Relaxed surfaces of BaBi2O6 (P-31m)

Miller indices refer to the conventional cell with roughly a = 5.7 Å, c = 5.9 Å. A slab's termination, or an adsorbate's site, needn't be the most stable one. Unless it was free, the lattice is the bulk crystal's, which may come from another functional.

A (10-11) slab (4 Ba, 8 Bi and 24 O atoms), relaxed in r2SCAN:
36
Lattice="2.8031 7.5479 0 -11.2123 0 0 0 0 21.9304" pbc="T T F"
O -1.264 0.357 7.985
O -7.768 3.161 8.115
O -2.531 3.271 8.115
O -6.811 0.169 8.16
O -6.707 7.168 8.723
Bi -8.38 1.429 8.817
Bi -2.884 1.448 8.79
O -1.105 7.147 8.84
Ba -5.549 4.558 8.898
Ba -0.212 4.542 8.98
O -10.301 2.103 9.449
O -4.737 2.05 9.635
Bi -0.073 0.234 9.692
Bi -5.673 0.177 9.904
O 2.064 5.797 10.106
O -3.456 5.719 10.283
O -1.78 1.252 10.531
O -7.445 1.138 10.656
O -6.58 4.588 11.296
O -1.033 4.476 11.42
O -10.571 0.011 11.668
O -2.07 7.478 11.844
Bi -8.351 5.551 12.047
O -9.289 3.679 12.319
Bi -2.741 5.495 12.259
O -3.723 3.625 12.501
Ba -2.607 1.189 12.973
Ba -8.471 1.167 13.055
Bi -5.644 4.296 13.135
O 1.097 6.133 13.108
Bi 0.07 4.285 13.162
O -4.517 6.105 13.228
O -0.286 2.463 13.841
O -6.252 2.562 13.835
O -7.215 5.558 13.792
O -1.547 5.378 13.964

A (10-11) slab with H2O added as an adsorbate (4 Ba, 8 Bi, 2 H and 25 O atoms), relaxed in r2SCAN with the first 14 atoms held:
39
Lattice="2.8031 7.5479 0 -11.2123 0 0 0 0 21.9304" pbc="T T F"
O -1.282 0.415 6.671
O -2.659 3.289 6.841
O -6.797 0.097 6.95
O -7.67 3.111 6.852
O -6.706 7.167 7.433
Bi -2.924 1.445 7.511
Bi -8.349 1.408 7.556
Ba -5.491 4.541 7.625
O -1.102 7.13 7.614
Ba -0.298 4.514 7.768
O -10.276 2.114 8.129
Bi -0.078 0.257 8.367
O -4.748 2.022 8.433
Bi -5.671 0.148 8.703
O 2.023 5.819 8.803
O -3.413 5.682 9.063
O -1.77 1.3 9.222
O -7.442 1.118 9.403
O -6.594 4.603 10.042
O -1.036 4.46 10.221
O -10.586 0.027 10.357
Bi -8.379 5.582 10.742
O -2.1 7.472 10.65
O -9.306 3.694 11.08
Bi -2.74 5.476 11.056
O -3.754 3.64 11.262
Ba -2.647 1.217 11.672
O 1.087 6.161 11.84
Ba -8.326 1.189 11.862
Bi -5.67 4.342 11.895
Bi 0.079 4.301 11.952
O -4.522 6.116 12.003
O -7.278 5.571 12.522
O -0.412 2.504 12.632
O -6.205 2.609 12.636
O -1.54 5.398 12.751
H 0.435 1.232 13.579
H -7.572 7.25 13.614
O -10.091 0.596 13.869
